Relaxed point defects in Sr3BPO3 (P63/mmc)

Each is one defect in a periodic cell, named by the atoms that it adds and removes. Nearby atoms may have rearranged, and its site needn't be the most stable one. Unless it was free, the lattice is the bulk crystal's, which may come from another functional.

Sr in place of one O atom (B8O23P8Sr25, charge -1, atomic moments summing to 0.2 μB), loosely relaxed in r2SCAN+rVV10:
64
Lattice="10.4912 0 0 5.2456 9.0856 0 0 0 12.6572" pbc="T T T"
P 0.107 0.066 0.027
P 2.582 4.377 0.001
P 7.919 4.444 0.007
Sr 2.615 1.397 1.224
Sr 10.284 3.12 1.35
Sr 7.719 7.157 1.277
Sr 13.222 7.508 1.303
Sr 5.422 3.244 1.356
O 7.863 0.132 3.134
O 11.671 6.739 3.126
B 7.857 1.509 3.226
O 1.425 2.166 3.177
O 3.797 2.164 3.182
O 6.666 2.201 3.25
Sr 13.101 4.546 3.236
B 10.476 6.056 3.215
O 9.276 6.738 3.241
Sr 10.486 9.08 3.156
Sr 10.486 0.002 3.27
O 9.047 2.201 3.29
O 10.476 4.678 3.269
B 5.238 6.053 3.292
O 4.044 6.741 3.257
O 6.438 6.737 3.347
O 5.244 4.674 3.357
Sr 7.864 4.531 3.529
B 2.612 1.522 3.82
Sr 7.885 7.858 5.046
Sr 5.076 2.898 5.128
Sr 10.642 2.922 5.131
Sr 13.08 7.576 5.107
P 13.096 4.655 6.327
P 10.591 9.013 6.347
P 15.609 9.016 6.367
P 7.865 4.479 6.462
Sr 2.612 1.472 7.338
Sr 5.282 6.048 7.537
Sr 10.443 6.055 7.545
Sr 7.86 1.5 7.573
O 4.061 2.333 9.234
O 11.654 2.336 9.215
O 7.857 8.914 9.288
B 5.248 3.015 9.405
B 10.468 3.019 9.395
Sr 13.105 4.561 9.354
B 7.859 7.542 9.432
Sr 10.498 9.056 9.426
Sr 15.709 9.052 9.418
O 6.43 2.317 9.512
O 9.287 2.318 9.489
O 5.239 4.39 9.473
O 10.48 4.394 9.462
Sr 7.862 4.519 9.524
O 6.665 6.859 9.498
O 9.056 6.864 9.513
O 11.908 6.863 9.498
O 14.297 6.863 9.498
B 13.103 7.552 9.503
O 13.104 8.93 9.537
Sr 2.591 1.559 10.965
Sr 7.878 1.496 11.392
Sr 5.207 6.018 11.375
Sr 10.51 6.004 11.372
P 5.123 0.06 12.654

Sr in place of one P atom (B8O24P7Sr25, charge +1, atomic moments summing to 0.6 μB), loosely relaxed in r2SCAN+rVV10:
64
Lattice="10.4912 0 0 5.2456 9.0856 0 0 0 12.6572" pbc="T T T"
Sr 5.235 3.03 1.328
Sr 10.478 3.074 1.301
Sr 7.896 7.545 1.295
Sr 12.843 7.418 1.788
Sr 15.681 9.062 3.11
O 2.6 0.128 3.166
B 2.598 1.504 3.173
B 7.843 1.509 3.249
O 1.408 2.196 3.168
O 3.796 2.197 3.198
O 6.65 2.202 3.187
O 9.042 2.185 3.187
Sr 7.848 4.532 3.162
O 5.229 4.668 3.191
O 10.463 4.663 3.218
O 6.409 6.746 3.187
O 9.263 6.738 3.216
Sr 5.19 0.038 3.323
Sr 2.623 4.484 3.328
B 5.223 6.047 3.251
O 7.822 0.139 3.423
B 10.429 6.027 3.369
O 4.027 6.714 3.425
O 11.598 6.703 3.642
Sr 5.267 3.045 5.11
Sr 10.468 2.975 5.085
Sr 7.81 7.589 5.089
Sr 13.159 7.603 5.312
P 0.032 0.024 6.299
P 7.889 4.56 6.269
P 5.237 0.058 6.374
P 2.664 4.514 6.376
Sr 7.892 1.548 7.526
Sr 5.28 6.067 7.523
Sr 10.535 6.09 7.491
Sr 2.694 1.558 7.556
Sr 0.113 0.072 9.342
Sr 7.963 4.602 9.257
O 11.982 6.925 9.333
B 13.166 7.607 9.308
O 6.476 2.376 9.368
O 9.341 2.398 9.361
B 5.281 3.055 9.396
B 10.542 3.076 9.419
O 5.29 4.429 9.366
O 10.544 4.455 9.412
O 6.742 6.899 9.36
O 9.124 6.915 9.414
B 7.928 7.602 9.421
Sr 5.288 0.027 9.468
O 4.094 2.37 9.495
O 11.732 2.38 9.471
Sr 2.659 4.576 9.465
O 14.368 6.937 9.476
O 7.921 8.98 9.479
O 13.186 8.983 9.477
Sr 7.838 1.909 11.312
Sr 5.569 5.838 11.316
Sr 10.47 6.047 11.331
Sr 2.678 1.556 11.355
Sr 13.708 7.923 11.797
P 7.958 4.602 12.63
P 13.163 4.759 12.645
P 10.696 9.026 12.646

Sr in place of one P atom (B8O24P7Sr25, charge +3), loosely relaxed in r2SCAN+rVV10:
64
Lattice="10.4912 0 0 5.2456 9.0856 0 0 0 12.6572" pbc="T T T"
Sr 5.283 3.052 1.366
Sr 10.515 3.16 1.36
Sr 7.995 7.531 1.359
Sr 13.036 7.532 1.834
O 2.639 0.151 3.151
B 2.641 1.53 3.171
O 1.446 2.217 3.151
O 3.836 2.219 3.203
O 6.703 2.223 3.211
O 9.099 2.216 3.155
Sr 7.881 4.554 3.208
O 5.273 4.7 3.209
O 10.516 4.696 3.227
O 6.464 6.779 3.154
O 9.322 6.767 3.228
Sr 0.041 0.031 3.315
Sr 5.251 0.052 3.329
B 7.9 1.546 3.263
Sr 2.665 4.527 3.329
B 5.284 6.076 3.262
B 10.498 6.065 3.332
O 7.904 0.174 3.427
O 4.099 6.765 3.427
O 11.679 6.747 3.52
Sr 5.273 3.05 5.128
Sr 10.516 3.04 5.108
Sr 7.884 7.596 5.109
Sr 13.152 7.6 5.313
P 7.895 4.563 6.268
P 0.06 0.041 6.362
P 5.238 0.042 6.362
P 2.652 4.524 6.362
Sr 7.903 1.562 7.488
Sr 5.3 6.073 7.49
Sr 10.494 6.065 7.482
Sr 2.645 1.533 7.551
B 13.151 7.601 9.161
Sr 7.906 4.571 9.252
O 11.963 6.915 9.337
Sr 0.069 0.045 9.379
Sr 5.236 0.018 9.381
O 6.463 2.366 9.379
O 9.322 2.353 9.449
B 5.27 3.051 9.399
O 5.274 4.426 9.384
O 10.509 4.421 9.404
Sr 2.629 4.537 9.381
O 9.076 6.902 9.403
O 14.332 6.917 9.372
O 13.151 8.965 9.374
O 4.08 2.364 9.468
B 10.517 3.043 9.466
O 6.693 6.907 9.451
B 7.887 7.597 9.467
O 11.709 2.355 9.559
O 7.886 8.974 9.558
Sr 2.756 1.598 11.34
Sr 7.806 1.845 11.308
Sr 5.5 5.849 11.311
Sr 10.255 5.93 11.301
Sr 13.074 7.551 11.577
P 7.888 4.559 12.648
P 13.145 4.744 12.645
P 10.676 9.019 12.643

Sr in place of one P atom (B8O24P7Sr25, charge -1, atomic moments summing to 0.6 μB), loosely relaxed in r2SCAN+rVV10:
64
Lattice="10.4912 0 0 5.2456 9.0856 0 0 0 12.6572" pbc="T T T"
Sr 0.941 0.536 0.665
Sr 10.279 3.436 1.24
Sr 8.119 7.18 1.245
Sr 5.223 3.013 1.25
Sr 13.007 7.506 1.308
O 2.492 0.069 2.903
O 1.309 2.118 2.891
B 2.516 1.45 3.027
Sr 13.068 4.506 3.124
Sr 10.44 9.062 3.122
O 3.692 2.13 3.233
O 6.59 2.168 3.204
O 5.174 4.62 3.207
O 7.784 0.103 3.29
B 7.792 1.484 3.268
Sr 7.763 4.48 3.325
O 10.451 4.658 3.345
B 5.184 6.002 3.269
B 10.46 6.034 3.283
O 3.983 6.686 3.293
O 9.264 6.716 3.349
O 11.651 6.721 3.267
O 8.971 2.188 3.36
O 6.383 6.672 3.358
Sr 15.564 8.983 3.377
Sr 5.151 2.971 5.092
Sr 10.488 3.003 5.094
Sr 13.003 7.503 5.147
Sr 7.842 7.58 5.094
P 0.007 0.005 6.34
P 13.09 4.521 6.292
P 10.463 9.075 6.296
P 7.858 4.534 6.378
Sr 2.623 1.513 7.472
Sr 5.294 6.083 7.546
Sr 7.915 1.544 7.551
Sr 10.45 6.033 7.572
O 4.112 2.375 9.246
O 11.733 2.382 9.307
O 7.93 8.97 9.309
Sr 5.292 0.002 9.404
O 6.484 2.362 9.401
O 9.336 2.356 9.408
B 10.529 3.045 9.422
B 5.302 3.061 9.35
O 5.288 4.434 9.402
Sr 2.648 4.584 9.406
O 6.709 6.907 9.405
O 11.958 6.904 9.394
O 14.344 6.9 9.41
B 7.902 7.596 9.422
B 13.156 7.595 9.414
O 13.148 8.972 9.411
Sr 0.059 0.034 9.489
O 10.52 4.426 9.481
Sr 7.904 4.562 9.537
O 9.094 6.897 9.483
Sr 2.847 1.645 11.17
Sr 7.866 1.537 11.377
Sr 5.263 6.044 11.377
Sr 10.575 6.103 11.363
P 5.231 0.062 12.612
P 2.671 4.503 12.608
P 7.711 4.451 12.642

Sr in place of one P atom (B8O24P7Sr25, charge -3, atomic moments summing to 0.6 μB), relaxed in r2SCAN+rVV10:
64
Lattice="10.4912 0 0 5.2456 9.0856 0 0 0 12.6572" pbc="T T T"
P 7.992 4.608 0.02
P 10.47 9.014 0.047
P 13.044 4.583 0.051
Sr 5.16 2.99 1.282
Sr 10.456 3.036 1.275
Sr 7.838 7.561 1.253
Sr 12.893 7.455 1.471
Sr 7.832 4.534 3.107
O 2.58 0.121 3.225
B 2.57 1.498 3.223
B 7.821 1.497 3.226
O 1.387 2.2 3.244
O 3.771 2.188 3.22
O 6.628 2.194 3.157
Sr 13.072 4.507 3.244
O 5.204 4.661 3.165
O 10.439 4.659 3.25
B 5.196 6.043 3.232
O 9.241 6.731 3.249
Sr 10.427 9.081 3.236
Sr 15.676 9.068 3.184
O 7.794 0.124 3.34
O 9.013 2.186 3.256
B 10.423 6.032 3.295
O 6.389 6.73 3.255
O 3.993 6.705 3.35
O 11.614 6.718 3.39
Sr 5.262 3.035 5.083
Sr 10.437 3.012 5.122
Sr 7.825 7.553 5.125
Sr 13.101 7.587 5.188
P 7.86 4.536 6.232
P 5.205 0.036 6.332
P 0.086 0.056 6.274
P 2.621 4.498 6.34
Sr 2.708 1.571 7.482
Sr 7.878 1.334 7.564
Sr 5.093 6.153 7.556
Sr 10.713 6.193 7.589
Sr 0.155 0.073 9.244
O 9.336 2.405 9.231
Sr 7.944 4.585 9.201
O 6.758 6.88 9.174
O 6.456 2.351 9.266
B 5.261 3.036 9.346
O 5.267 4.413 9.261
B 7.929 7.585 9.326
O 7.944 8.967 9.314
O 4.068 2.352 9.391
O 11.734 2.39 9.361
B 10.532 3.072 9.355
O 10.545 4.456 9.418
O 9.132 6.902 9.409
Sr 5.273 0.018 9.549
Sr 2.65 4.562 9.57
O 12.018 6.94 9.597
B 13.213 7.628 9.676
O 14.42 6.953 9.825
O 13.241 9.011 9.817
Sr 2.676 1.533 11.358
Sr 7.612 1.884 11.399
Sr 5.459 5.654 11.37
Sr 10.446 6.058 11.414
Sr 14.897 8.596 12.038

Sr in place of one P atom (B8O24P7Sr25, charge +2, atomic moments summing to 0.4 μB), loosely relaxed in r2SCAN+rVV10:
64
Lattice="10.4912 0 0 5.2456 9.0856 0 0 0 12.6572" pbc="T T T"
P 13.15 4.719 0.01
P 10.656 9.039 0.01
Sr 5.277 3.053 1.372
Sr 10.521 3.159 1.355
Sr 7.992 7.542 1.355
Sr 13.042 7.537 1.802
O 2.641 0.152 3.141
O 1.447 2.219 3.144
O 9.098 2.218 3.149
O 6.465 6.777 3.147
B 2.642 1.531 3.164
O 3.837 2.22 3.198
O 6.704 2.225 3.208
Sr 7.875 4.551 3.208
O 5.274 4.701 3.207
O 10.514 4.697 3.22
O 9.321 6.765 3.222
Sr 0.037 0.027 3.321
Sr 5.251 0.055 3.336
B 7.9 1.546 3.258
Sr 2.668 4.527 3.337
B 5.283 6.077 3.257
B 10.499 6.066 3.327
O 7.902 0.174 3.422
O 4.097 6.764 3.421
O 11.681 6.748 3.517
Sr 10.503 3.045 5.122
Sr 5.285 3.056 5.146
Sr 7.883 7.578 5.119
Sr 13.15 7.595 5.333
P 7.899 4.567 6.242
P 0.106 0.067 6.359
P 5.191 0.064 6.359
P 2.646 4.473 6.359
Sr 7.904 1.445 7.525
Sr 5.197 6.133 7.522
Sr 10.588 6.12 7.504
Sr 2.648 1.537 7.564
B 13.161 7.605 9.019
Sr 7.904 4.57 9.179
Sr 0.056 0.038 9.405
Sr 5.25 0.013 9.402
O 6.46 2.365 9.358
O 9.323 2.355 9.426
B 5.268 3.048 9.387
O 5.273 4.422 9.361
O 10.511 4.418 9.388
Sr 2.631 4.55 9.401
O 6.695 6.906 9.427
O 9.076 6.904 9.388
O 11.95 6.907 9.433
O 4.08 2.362 9.483
B 10.516 3.042 9.46
O 14.354 6.91 9.475
B 7.887 7.596 9.461
O 13.158 8.985 9.478
O 11.707 2.355 9.579
O 7.887 8.97 9.578
Sr 7.806 1.827 11.284
Sr 5.484 5.855 11.288
Sr 10.259 5.928 11.286
Sr 2.757 1.597 11.351
Sr 13.082 7.558 11.504
P 7.895 4.563 12.642

Sr in place of one P atom (B8O24P7Sr25, charge -2, atomic moments summing to 0.8 μB), loosely relaxed in r2SCAN+rVV10:
64
Lattice="10.4912 0 0 5.2456 9.0856 0 0 0 12.6572" pbc="T T T"
Sr 0.821 0.458 0.589
Sr 5.231 3.019 1.229
Sr 10.293 3.439 1.241
Sr 8.135 7.187 1.246
Sr 13.032 7.52 1.286
O 2.486 0.063 2.909
O 1.301 2.117 2.909
B 2.507 1.444 3.011
Sr 13.073 4.509 3.107
Sr 10.444 9.063 3.109
O 3.689 2.126 3.207
O 6.588 2.169 3.206
O 5.174 4.618 3.209
O 7.782 0.107 3.322
B 7.791 1.487 3.294
Sr 7.769 4.483 3.329
B 5.186 6.001 3.293
B 10.466 6.038 3.289
O 3.986 6.683 3.319
O 11.657 6.724 3.281
O 8.962 2.195 3.417
O 10.456 4.661 3.36
O 6.385 6.662 3.414
O 9.269 6.718 3.365
Sr 15.572 8.992 3.373
Sr 5.13 2.96 5.07
Sr 10.515 2.997 5.097
Sr 7.852 7.604 5.096
Sr 13.008 7.508 5.156
P 0.026 0.014 6.342
P 13.094 4.512 6.288
P 10.455 9.083 6.288
P 7.868 4.542 6.389
Sr 2.624 1.515 7.48
Sr 7.91 1.568 7.53
Sr 5.314 6.066 7.53
Sr 10.443 6.031 7.59
O 4.113 2.375 9.266
O 11.734 2.386 9.307
O 14.334 6.892 9.309
O 7.933 8.969 9.309
O 13.136 8.967 9.309
Sr 5.301 0.008 9.422
O 6.485 2.362 9.405
O 9.336 2.359 9.396
B 10.53 3.047 9.426
B 5.304 3.062 9.362
O 5.289 4.435 9.406
Sr 2.658 4.588 9.42
O 6.711 6.906 9.393
O 11.951 6.9 9.392
B 7.903 7.596 9.426
B 13.151 7.593 9.364
Sr 0.038 0.021 9.467
O 10.52 4.428 9.494
O 9.095 6.897 9.496
Sr 7.892 4.557 9.581
Sr 2.832 1.636 11.19
Sr 7.907 1.477 11.39
Sr 5.232 6.109 11.39
Sr 10.6 6.12 11.379
P 5.218 0.087 12.615
P 2.685 4.48 12.61
P 7.714 4.452 12.637

B in place of one O atom (B9O23P8Sr24, charge +1), loosely relaxed in r2SCAN+rVV10:
64
Lattice="10.4912 0 0 5.2456 9.0856 0 0 0 12.6572" pbc="T T T"
P 0.702 0.084 0.191
P 4.544 0.082 0.196
B 2.618 0.714 1.171
Sr 5.073 3.02 1.278
Sr 10.666 3.011 1.278
Sr 7.869 7.081 1.287
Sr 13.113 7.466 1.355
B 2.624 1.629 2.588
O 7.868 0.108 3.071
B 7.869 1.488 3.124
O 6.667 2.165 3.149
Sr 5.198 -0.001 3.183
O 1.436 2.11 3.191
O 3.815 2.114 3.185
O 9.069 2.167 3.154
Sr 7.865 4.406 3.213
O 5.252 4.667 3.203
O 10.49 4.664 3.205
B 5.256 6.044 3.238
B 10.485 6.04 3.24
O 4.065 6.739 3.182
O 11.674 6.738 3.186
Sr 5.288 9.081 3.191
Sr 2.626 4.521 3.265
O 6.456 6.733 3.312
O 9.285 6.728 3.313
Sr 5.221 2.977 5.061
Sr 10.519 2.97 5.069
Sr 13.117 7.599 5.07
Sr 7.867 7.387 5.233
P 13.114 4.606 6.327
P 7.869 4.491 6.353
P 5.236 9.064 6.351
P 10.501 9.067 6.35
Sr 2.622 1.539 7.506
Sr 7.871 1.495 7.643
Sr 5.207 6.094 7.591
Sr 10.53 6.093 7.599
O 4.068 2.396 9.346
O 11.673 2.398 9.346
B 5.259 3.07 9.448
B 10.481 3.071 9.446
Sr 7.874 4.593 9.442
Sr 13.114 4.618 9.44
O 7.869 8.998 9.4
Sr 0.061 0.04 9.51
Sr 5.189 0.037 9.512
O 6.443 2.363 9.532
O 9.298 2.363 9.528
O 5.267 4.447 9.479
O 10.474 4.448 9.481
O 6.677 6.924 9.482
O 9.061 6.924 9.483
O 11.914 6.939 9.544
O 14.317 6.94 9.54
B 7.869 7.622 9.461
B 13.116 7.613 9.603
O 13.116 8.987 9.73
Sr 2.62 1.737 11.257
Sr 7.875 1.675 11.404
Sr 5.296 6.036 11.376
Sr 10.442 6.036 11.375
P 13.119 4.762 12.622
P 7.872 4.412 12.651

B in place of one O atom (B9O23P8Sr24, charge -3), loosely relaxed in r2SCAN+rVV10:
64
Lattice="10.4912 0 0 5.2456 9.0856 0 0 0 12.6572" pbc="T T T"
P 13.115 4.633 0.011
Sr 7.85 7.547 1.117
Sr 13.111 7.557 1.255
Sr 10.845 2.84 1.361
Sr 4.891 2.861 1.379
B 2.645 0.982 1.648
Sr 7.866 4.505 2.945
Sr 0.094 0.062 3.088
Sr 5.14 0.065 3.078
O 7.864 0.155 3.113
B 7.867 1.527 3.122
B 2.637 1.793 3.051
O 9.064 2.216 3.132
O 6.673 2.221 3.151
O 5.259 4.715 3.212
O 10.47 4.71 3.182
B 5.262 6.091 3.206
B 10.47 6.087 3.193
O 4.072 6.781 3.241
O 6.464 6.783 3.175
O 9.271 6.782 3.175
O 11.663 6.774 3.233
Sr 13.11 4.587 3.36
O 1.431 2.282 3.645
O 3.818 2.301 3.659
Sr 13.107 7.684 5.036
Sr 10.376 3.063 5.134
Sr 7.869 7.485 5.08
Sr 5.364 3.073 5.152
P 7.869 4.589 6.343
P 5.246 9.058 6.344
P 10.489 9.058 6.347
P 13.112 4.642 6.447
Sr 2.622 1.5 7.601
Sr 7.876 1.457 7.608
Sr 5.203 6.058 7.623
Sr 10.538 6.053 7.631
O 13.116 8.901 9.4
O 4.053 2.295 9.511
O 6.441 2.303 9.454
O 9.297 2.302 9.459
O 11.686 2.293 9.513
B 5.243 2.986 9.485
B 10.496 2.985 9.489
O 5.242 4.365 9.484
O 10.499 4.364 9.487
Sr 7.875 4.514 9.522
O 6.675 6.839 9.494
O 9.063 6.838 9.487
O 11.924 6.834 9.498
O 14.307 6.834 9.491
B 7.869 7.528 9.487
B 13.116 7.526 9.479
O 7.87 8.905 9.483
Sr 5.246 9.047 9.547
Sr 10.496 9.042 9.542
Sr 2.619 4.479 9.58
Sr 5.218 6.016 11.442
Sr 10.517 6.016 11.443
Sr 7.871 1.451 11.452
Sr 2.635 1.353 11.584
P 10.713 8.913 12.533
P 15.503 8.909 12.529
P 7.874 4.472 12.572

B in place of one O atom (B9O23P8Sr24, charge +2, atomic moments summing to 0.4 μB), loosely relaxed in r2SCAN+rVV10:
64
Lattice="10.4912 0 0 5.2456 9.0856 0 0 0 12.6572" pbc="T T T"
P 7.876 4.373 0.017
P 13.113 4.677 0.005
P 4.483 0.106 0.249
P 0.76 0.1 0.252
B 2.621 0.657 1.156
Sr 5.163 3.049 1.316
Sr 10.573 3.046 1.317
Sr 7.87 7.06 1.323
Sr 13.113 7.442 1.377
B 2.622 1.623 2.606
O 7.869 0.105 3.078
B 7.868 1.485 3.16
O 1.441 2.086 3.171
O 3.805 2.087 3.166
O 6.669 2.164 3.196
O 9.068 2.164 3.204
O 5.258 4.665 3.244
O 10.483 4.664 3.246
O 4.066 6.732 3.195
O 11.673 6.732 3.2
Sr 5.235 9.067 3.24
Sr 10.499 9.069 3.232
Sr 7.868 4.407 3.301
Sr 2.625 4.518 3.287
B 5.261 6.043 3.265
B 10.479 6.041 3.268
O 6.458 6.741 3.334
O 9.282 6.738 3.334
Sr 5.211 2.97 5.107
Sr 10.525 2.969 5.115
Sr 13.114 7.579 5.112
Sr 7.867 7.378 5.279
P 13.113 4.587 6.343
P 7.868 4.475 6.389
P 5.237 9.054 6.359
P 10.5 9.054 6.359
Sr 2.625 1.527 7.507
Sr 7.869 1.483 7.646
Sr 5.207 6.074 7.61
Sr 10.532 6.078 7.607
O 11.668 2.379 9.349
O 4.068 2.378 9.351
Sr 13.115 4.598 9.446
O 7.868 8.98 9.411
Sr 0.056 0.013 9.497
Sr 5.191 0.016 9.499
O 9.296 2.347 9.546
B 5.258 3.053 9.462
B 10.479 3.055 9.457
O 5.266 4.43 9.499
O 10.47 4.431 9.496
Sr 7.868 4.586 9.451
O 6.675 6.908 9.499
O 9.061 6.908 9.501
B 7.868 7.604 9.476
O 6.44 2.346 9.554
O 11.914 6.918 9.569
O 14.314 6.918 9.571
B 13.114 7.595 9.629
O 13.113 8.969 9.751
Sr 2.621 1.725 11.217
Sr 7.873 1.662 11.394
Sr 5.295 6.014 11.375
Sr 10.443 6.015 11.381

B in place of one O atom (B9O23P8Sr24, charge -2, atomic moments summing to 0.4 μB), relaxed in r2SCAN+rVV10:
64
Lattice="10.4912 0 0 5.2456 9.0856 0 0 0 12.6572" pbc="T T T"
P 13.117 4.632 0.021
Sr 7.856 7.444 1.103
Sr 13.112 7.555 1.279
Sr 4.938 2.903 1.359
Sr 10.806 2.894 1.355
B 2.626 0.914 1.653
B 2.624 1.788 3.015
Sr 7.87 4.492 3.006
Sr 0.086 0.044 3.094
Sr 5.155 0.043 3.085
O 7.872 0.149 3.149
B 7.871 1.522 3.139
O 6.672 2.21 3.15
O 9.069 2.21 3.144
O 5.263 4.711 3.191
O 10.476 4.709 3.182
B 5.266 6.088 3.199
B 10.472 6.086 3.194
O 6.468 6.779 3.16
O 9.271 6.777 3.163
O 11.661 6.78 3.246
O 4.078 6.781 3.253
Sr 13.114 4.609 3.353
O 1.425 2.293 3.581
O 3.825 2.301 3.571
Sr 5.339 3.066 5.141
Sr 10.401 3.067 5.141
Sr 7.872 7.489 5.073
Sr 13.111 7.669 5.061
P 7.867 4.587 6.337
P 5.255 9.065 6.336
P 10.478 9.065 6.337
P 13.112 4.625 6.434
Sr 2.621 1.501 7.612
Sr 7.869 1.473 7.616
Sr 5.208 6.046 7.619
Sr 10.526 6.046 7.621
O 13.114 8.911 9.406
O 4.053 2.298 9.525
O 6.441 2.308 9.468
O 9.295 2.308 9.469
O 11.683 2.299 9.527
B 5.243 2.99 9.496
B 10.494 2.991 9.498
O 5.242 4.37 9.489
O 10.494 4.371 9.492
Sr 7.869 4.513 9.521
O 6.674 6.842 9.503
O 9.063 6.842 9.504
O 11.921 6.844 9.496
O 14.306 6.845 9.49
B 7.869 7.531 9.497
B 13.114 7.535 9.475
O 7.868 8.908 9.487
Sr 5.238 9.056 9.534
Sr 10.5 9.056 9.539
Sr 2.622 4.484 9.57
Sr 7.865 1.458 11.443
Sr 5.198 6.009 11.43
Sr 10.539 6.015 11.438
Sr 2.631 1.367 11.54
P 7.872 4.456 12.598
P 10.698 8.936 12.558
P 15.534 8.931 12.561

B in place of one P atom (B9O24P7Sr24, charge -2), loosely relaxed in r2SCAN+rVV10:
64
Lattice="10.4912 0 0 5.2456 9.0856 0 0 0 12.6572" pbc="T T T"
Sr 10.492 2.902 1.228
Sr 5.264 3.033 1.2
Sr 7.759 7.626 1.222
Sr 13.222 7.632 1.223
Sr 0.004 0.005 3.045
O 3.832 2.21 3.123
O 6.67 2.211 3.132
Sr 7.891 4.557 3.114
Sr 13.098 4.556 3.115
O 5.25 4.669 3.136
Sr 10.501 9.064 3.113
O 2.641 0.145 3.212
O 7.858 0.14 3.203
B 2.636 1.521 3.175
B 7.862 1.517 3.174
O 1.446 2.212 3.211
O 9.051 2.211 3.21
O 10.495 4.681 3.165
B 5.248 6.049 3.175
B 10.497 6.061 3.157
O 4.054 6.734 3.204
O 6.443 6.735 3.209
O 9.301 6.749 3.163
O 11.692 6.75 3.155
Sr 5.251 3.027 5.023
Sr 13.123 7.582 5.046
Sr 10.49 3.018 5.055
Sr 7.859 7.576 5.057
P 2.623 4.545 6.317
P 7.868 4.539 6.322
P 5.247 9.079 6.32
P 10.497 9.084 6.324
Sr 2.614 1.503 7.595
Sr 7.876 1.507 7.587
Sr 5.248 6.067 7.591
Sr 10.488 6.056 7.62
O 9.293 2.351 9.436
O 11.685 2.353 9.442
O 6.687 6.873 9.436
O 14.29 6.869 9.434
O 7.882 8.941 9.442
O 13.095 8.942 9.434
Sr 5.243 0.02 9.532
O 4.049 2.334 9.492
O 6.439 2.333 9.483
B 5.244 3.024 9.487
B 10.489 3.034 9.47
O 5.242 4.404 9.48
O 10.488 4.414 9.51
Sr 2.638 4.525 9.534
Sr 7.841 4.528 9.53
O 9.071 6.871 9.514
O 11.909 6.874 9.522
B 7.878 7.564 9.471
B 13.103 7.566 9.471
Sr 5.245 9.081 9.602
Sr 2.512 1.452 11.429
Sr 7.974 1.454 11.432
Sr 5.255 6.181 11.429
Sr 10.485 6.052 11.453
P 5.243 0.002 12.649
B 0.001 0.001 12.652
P 7.867 4.538 12.651
P 13.113 4.545 12.652

B in place of one P atom (B9O24P7Sr24, charge -1, atomic moments summing to 0.4 μB), relaxed in r2SCAN+rVV10:
64
Lattice="10.4912 0 0 5.2456 9.0856 0 0 0 12.6572" pbc="T T T"
Sr 5.251 3.032 1.243
Sr 10.497 3 1.221
Sr 7.844 7.592 1.216
Sr 13.152 7.593 1.208
Sr 0.009 0.009 2.982
O 3.824 2.212 3.144
O 6.679 2.213 3.15
Sr 7.889 4.559 3.144
Sr 13.108 4.559 3.143
B 5.251 6.061 3.147
O 4.057 6.75 3.145
O 6.445 6.749 3.149
Sr 10.499 9.079 3.14
O 2.633 0.144 3.165
O 7.872 0.144 3.152
B 2.629 1.522 3.158
B 7.873 1.521 3.152
O 1.439 2.215 3.167
O 9.065 2.212 3.16
O 5.252 4.682 3.154
O 10.498 4.681 3.164
B 10.496 6.061 3.16
O 9.303 6.752 3.161
O 11.691 6.752 3.153
Sr 5.245 3.033 5.039
Sr 10.495 3.007 5.045
Sr 7.843 7.591 5.04
Sr 13.146 7.59 5.033
P 2.625 4.545 6.325
P 7.868 4.544 6.324
P 5.244 9.082 6.322
P 10.491 9.083 6.325
Sr 2.592 1.493 7.606
Sr 7.896 1.493 7.603
Sr 10.491 6.049 7.6
Sr 5.244 6.078 7.596
Sr 5.241 0.007 9.504
O 4.047 2.332 9.493
O 6.435 2.331 9.485
O 9.295 2.336 9.498
O 11.682 2.334 9.502
B 5.242 3.023 9.486
B 10.489 3.024 9.5
O 5.24 4.402 9.482
O 10.487 4.404 9.493
Sr 2.631 4.526 9.502
Sr 7.85 4.524 9.501
O 6.675 6.87 9.485
O 9.061 6.871 9.496
O 11.912 6.871 9.502
O 14.299 6.869 9.479
B 7.867 7.562 9.494
B 13.107 7.561 9.489
O 7.868 8.94 9.494
O 13.104 8.939 9.482
Sr 15.729 9.075 9.664
Sr 2.586 1.491 11.443
Sr 7.895 1.491 11.434
Sr 5.241 6.084 11.434
Sr 10.486 6.052 11.409
B 0.002 0 12.649
P 7.872 4.544 12.649
P 2.621 4.538 12.652
P 10.495 9.082 12.653
